Relaxed point defects in Li2HfN2 (P-3m1)

Each is one defect in a periodic cell, named by the atoms that it adds and removes. Nearby atoms may have rearranged, and its site needn't be the most stable one. Unless it was free, the lattice is the bulk crystal's, which may come from another functional.

One interstitial Li atom (Hf36Li73N72, charge +1), relaxed in r2SCAN:
181
Lattice="9.7317 -5.6186 -5.4228 0 11.2372 -5.4228 9.7317 5.6186 5.4228" pbc="T T T"
N 9.731 3.78 -9.593
N 8.14 6.538 -9.593
N 11.324 6.538 -9.594
Li 9.731 1.846 -8.78
Li 7.98 4.606 -8.788
Li 11.482 4.608 -8.787
Li 6.464 7.505 -8.78
Li 12.998 7.505 -8.78
Li 9.733 7.641 -8.787
Li 9.727 5.62 -8.142
Li 9.733 3.598 -7.48
Li 7.981 6.629 -7.48
Li 11.481 6.628 -7.48
N 8.139 4.699 -6.675
N 11.324 4.699 -6.674
N 9.731 7.457 -6.675
N 9.731 1.851 -6.613
N 6.468 7.502 -6.613
N 12.994 7.502 -6.613
Hf 9.731 0 -5.422
Hf 8.105 2.8 -5.418
Hf 11.357 2.799 -5.418
Hf 6.477 5.62 -5.418
Hf 9.731 5.618 -5.392
Hf 12.986 5.62 -5.418
Hf 4.865 8.428 -5.422
Hf 8.103 8.436 -5.418
Hf 11.36 8.436 -5.418
Hf 14.597 8.428 -5.422
N 6.487 -1.872 -4.228
N 9.731 -1.851 -4.233
N 12.976 -1.872 -4.228
N 4.865 0.937 -4.227
N 8.107 0.945 -4.233
N 11.355 0.945 -4.233
N 14.598 0.937 -4.227
N 3.244 3.744 -4.227
N 9.731 3.749 -4.235
N 16.219 3.744 -4.227
N 6.496 3.75 -4.241
N 12.967 3.75 -4.241
N 4.872 6.549 -4.233
N 14.591 6.549 -4.233
N 1.622 6.554 -4.228
N 8.112 6.553 -4.235
N 11.351 6.553 -4.235
N 17.841 6.554 -4.228
N 3.262 9.354 -4.232
N 6.496 9.362 -4.233
N 9.731 9.355 -4.241
N 12.967 9.362 -4.233
N 16.2 9.353 -4.233
N 4.867 12.174 -4.228
N 8.111 12.174 -4.227
N 11.352 12.174 -4.227
N 14.596 12.174 -4.228
Li 4.862 -0.935 -3.342
Li 8.105 -0.929 -3.344
Li 11.357 -0.93 -3.344
Li 14.601 -0.935 -3.342
Li 3.242 1.872 -3.343
Li 6.486 1.874 -3.344
Li 9.731 1.875 -3.343
Li 12.977 1.874 -3.343
Li 16.22 1.872 -3.343
Li 1.622 4.678 -3.342
Li 4.866 4.68 -3.344
Li 8.105 4.68 -3.341
Li 11.358 4.68 -3.341
Li 14.597 4.68 -3.344
Li 17.841 4.678 -3.342
Li 3.248 7.485 -3.344
Li 6.49 7.49 -3.343
Li 9.731 7.497 -3.341
Li 12.973 7.49 -3.343
Li 16.215 7.485 -3.344
Li 4.873 10.301 -3.344
Li 8.111 10.301 -3.344
Li 11.352 10.301 -3.344
Li 14.589 10.301 -3.344
Li 6.491 13.112 -3.342
Li 9.731 13.111 -3.343
Li 12.972 13.112 -3.342
Li 6.483 -1.866 -2.079
Li 12.98 -1.866 -2.079
Li 9.731 -1.845 -2.065
Li 4.865 0.938 -2.079
Li 8.109 0.94 -2.081
Li 11.353 0.94 -2.081
Li 14.597 0.938 -2.079
Li 3.245 3.745 -2.08
Li 6.489 3.747 -2.08
Li 9.731 3.748 -2.08
Li 12.974 3.747 -2.08
Li 16.218 3.745 -2.079
Li 1.625 6.548 -2.079
Li 17.837 6.548 -2.079
Li 4.869 6.553 -2.081
Li 8.111 6.554 -2.08
Li 11.351 6.554 -2.08
Li 14.594 6.553 -2.081
Li 3.267 9.351 -2.065
Li 6.491 9.363 -2.081
Li 9.731 9.363 -2.08
Li 12.972 9.363 -2.081
Li 16.195 9.351 -2.065
Li 4.873 12.174 -2.079
Li 8.111 12.173 -2.08
Li 11.352 12.173 -2.079
Li 14.589 12.174 -2.079
N 4.859 -0.93 -1.19
N 8.109 -0.935 -1.194
N 11.354 -0.935 -1.194
N 14.603 -0.93 -1.19
N 3.236 1.868 -1.182
N 6.487 1.874 -1.195
N 9.731 1.873 -1.196
N 12.975 1.874 -1.195
N 16.227 1.868 -1.182
N 1.624 4.674 -1.19
N 4.866 4.681 -1.196
N 8.109 4.682 -1.196
N 11.353 4.682 -1.196
N 14.596 4.681 -1.196
N 17.839 4.674 -1.19
N 3.244 7.49 -1.194
N 6.488 7.491 -1.196
N 9.731 7.491 -1.196
N 12.975 7.491 -1.196
N 16.218 7.49 -1.194
N 4.867 10.3 -1.194
N 8.111 10.3 -1.196
N 11.352 10.3 -1.196
N 14.596 10.3 -1.194
N 6.496 13.112 -1.19
N 9.731 13.119 -1.182
N 12.967 13.113 -1.19
Hf 3.254 -0.001 -0.004
Hf 6.491 0.006 0
Hf 9.731 0.008 0
Hf 12.971 0.006 0
Hf 16.208 -0.001 -0.004
Hf 1.626 2.819 -0.005
Hf 4.873 2.814 0
Hf 8.112 2.814 0
Hf 11.351 2.814 0
Hf 14.59 2.814 0
Hf 17.837 2.819 -0.004
Hf 3.25 5.619 0
Hf 6.492 5.619 0
Hf 9.731 5.618 0.001
Hf 12.97 5.619 0
Hf 16.212 5.619 0
Hf 4.873 8.424 0
Hf 8.112 8.424 0
Hf 11.351 8.424 0
Hf 14.59 8.424 0
Hf 6.491 11.231 0
Hf 9.731 11.228 0
Hf 12.972 11.231 0
Hf 8.103 14.038 -0.005
Hf 11.36 14.038 -0.004
N 6.488 3.746 1.196
N 9.731 3.746 1.197
N 12.974 3.746 1.196
N 8.11 6.555 1.196
N 11.353 6.555 1.196
N 9.731 9.363 1.196
Li 8.111 4.683 2.081
Li 11.352 4.683 2.081
Li 9.731 7.489 2.081
Li 6.489 3.747 3.344
Li 9.731 3.739 3.34
Li 12.973 3.747 3.344
Li 8.104 6.558 3.341
Li 11.359 6.558 3.34
Li 9.731 9.362 3.344
N 8.112 4.684 4.235
N 11.351 4.684 4.235
N 9.731 7.489 4.234
Hf 9.731 5.619 5.389

One Li vacancy (Hf36Li71N72, charge -1), relaxed in r2SCAN:
179
Lattice="9.7317 -5.6186 -5.4228 0 11.2372 -5.4228 9.7317 5.6186 5.4228" pbc="T T T"
Hf 9.731 5.65 -10.756
N 8.057 6.523 -9.675
N 11.406 6.523 -9.676
N 9.732 3.753 -9.629
Li 9.731 1.881 -8.757
Li 8.069 4.687 -8.742
Li 11.394 4.687 -8.743
Li 6.472 7.453 -8.742
Li 12.991 7.453 -8.742
Li 8.31 6.67 -7.632
Li 11.152 6.67 -7.632
Li 9.731 3.76 -7.498
N 9.731 1.887 -6.621
N 8.118 4.688 -6.615
N 11.345 4.688 -6.615
N 6.498 7.495 -6.615
N 12.964 7.495 -6.615
N 9.731 7.491 -6.5
Hf 6.507 5.63 -5.452
Hf 12.955 5.63 -5.452
Hf 6.5 -0.005 -5.418
Hf 9.731 -0.002 -5.437
Hf 12.963 -0.006 -5.418
Hf 4.871 2.81 -5.412
Hf 8.114 2.811 -5.414
Hf 11.349 2.811 -5.414
Hf 14.592 2.811 -5.412
Hf 3.248 5.622 -5.412
Hf 9.731 5.626 -5.405
Hf 16.215 5.621 -5.412
Hf 1.623 8.44 -5.418
Hf 4.87 8.429 -5.414
Hf 8.116 8.423 -5.405
Hf 11.347 8.423 -5.405
Hf 14.592 8.429 -5.414
Hf 17.839 8.44 -5.418
Hf 6.488 11.232 -5.415
Hf 12.975 11.232 -5.415
Hf 8.137 -2.827 -5.333
Hf 11.326 -2.826 -5.333
N 9.731 -1.813 -4.253
N 6.495 -1.878 -4.206
N 12.969 -1.878 -4.206
N 4.866 0.937 -4.219
N 8.105 0.947 -4.222
N 11.358 0.947 -4.222
N 14.597 0.937 -4.219
N 3.244 3.745 -4.22
N 6.488 3.744 -4.226
N 9.731 3.738 -4.212
N 12.975 3.744 -4.227
N 16.219 3.745 -4.22
N 8.1 6.548 -4.206
N 11.363 6.549 -4.206
N 1.623 6.554 -4.219
N 4.865 6.555 -4.226
N 14.598 6.555 -4.226
N 17.84 6.554 -4.219
N 3.251 9.354 -4.222
N 6.482 9.367 -4.212
N 9.731 9.375 -4.206
N 12.981 9.367 -4.212
N 16.212 9.354 -4.222
N 4.878 12.171 -4.221
N 8.109 12.173 -4.226
N 11.354 12.173 -4.226
N 14.585 12.171 -4.222
Li 4.873 -0.942 -3.334
Li 8.135 -0.905 -3.32
Li 11.328 -0.905 -3.32
Li 14.59 -0.942 -3.334
Li 3.242 1.87 -3.329
Li 6.488 1.876 -3.342
Li 9.731 1.869 -3.34
Li 12.975 1.876 -3.342
Li 16.221 1.87 -3.329
Li 1.619 4.681 -3.329
Li 4.87 4.684 -3.342
Li 8.1 4.681 -3.337
Li 11.363 4.681 -3.337
Li 14.593 4.684 -3.342
Li 17.844 4.681 -3.329
Li 3.247 7.488 -3.342
Li 6.482 7.483 -3.337
Li 9.731 7.491 -3.324
Li 12.981 7.483 -3.337
Li 16.215 7.488 -3.341
Li 4.864 10.301 -3.339
Li 8.114 10.309 -3.337
Li 11.349 10.309 -3.337
Li 14.599 10.301 -3.339
Li 6.491 13.107 -3.342
Li 9.731 13.104 -3.342
Li 12.972 13.107 -3.342
Li 9.732 -2.106 -2.209
Li 6.5 -1.881 -2.076
Li 12.962 -1.881 -2.075
Li 4.872 0.936 -2.077
Li 8.103 0.947 -2.072
Li 11.359 0.947 -2.072
Li 14.59 0.936 -2.077
Li 3.228 3.736 -2.055
Li 6.485 3.744 -2.068
Li 9.731 3.745 -2.072
Li 12.978 3.744 -2.068
Li 16.235 3.736 -2.056
Li 1.625 6.56 -2.077
Li 4.864 6.552 -2.068
Li 8.105 6.552 -2.067
Li 11.358 6.552 -2.067
Li 14.599 6.552 -2.068
Li 17.838 6.56 -2.077
Li 3.25 9.352 -2.072
Li 6.488 9.363 -2.072
Li 9.731 9.369 -2.067
Li 12.975 9.363 -2.072
Li 16.212 9.352 -2.072
Li 4.878 12.173 -2.072
Li 8.111 12.175 -2.068
Li 11.352 12.175 -2.068
Li 14.584 12.173 -2.072
N 4.879 -0.945 -1.198
N 8.111 -0.948 -1.192
N 11.351 -0.948 -1.192
N 14.584 -0.945 -1.198
N 3.251 1.871 -1.186
N 6.488 1.873 -1.189
N 9.731 1.87 -1.193
N 12.975 1.873 -1.189
N 16.212 1.871 -1.186
N 1.624 4.688 -1.186
N 4.863 4.68 -1.183
N 8.108 4.682 -1.184
N 11.354 4.682 -1.184
N 14.6 4.68 -1.183
N 17.839 4.688 -1.186
N 3.244 7.49 -1.189
N 6.487 7.489 -1.184
N 9.731 7.491 -1.183
N 12.975 7.489 -1.184
N 16.218 7.49 -1.189
N 4.864 10.301 -1.193
N 8.11 10.301 -1.183
N 11.352 10.301 -1.184
N 14.599 10.301 -1.193
N 6.489 13.109 -1.189
N 9.731 13.112 -1.183
N 12.974 13.109 -1.189
Hf 3.243 0 -0.014
Hf 9.731 -0.023 -0.029
Hf 16.221 0 -0.013
Hf 4.855 2.8 0.005
Hf 8.109 2.803 0.011
Hf 11.354 2.803 0.011
Hf 14.608 2.8 0.005
Hf 6.482 5.615 0.013
Hf 9.731 5.615 0.01
Hf 12.981 5.615 0.013
Hf 8.107 8.428 0.009
Hf 11.356 8.428 0.009
Hf 9.732 11.243 0.013
N 6.489 3.744 1.204
N 9.732 3.744 1.203
N 12.974 3.744 1.204
N 8.111 6.555 1.207
N 11.352 6.555 1.207
N 9.731 9.361 1.207
Li 8.108 4.684 2.094
Li 11.354 4.684 2.094
Li 9.731 7.49 2.091
Li 6.484 3.739 3.346
Li 12.979 3.739 3.346
Li 9.731 3.763 3.368
Li 8.122 6.561 3.378
Li 11.341 6.561 3.378
Li 9.731 9.349 3.378
N 8.104 4.675 4.236
N 11.358 4.675 4.236
N 9.731 7.491 4.274
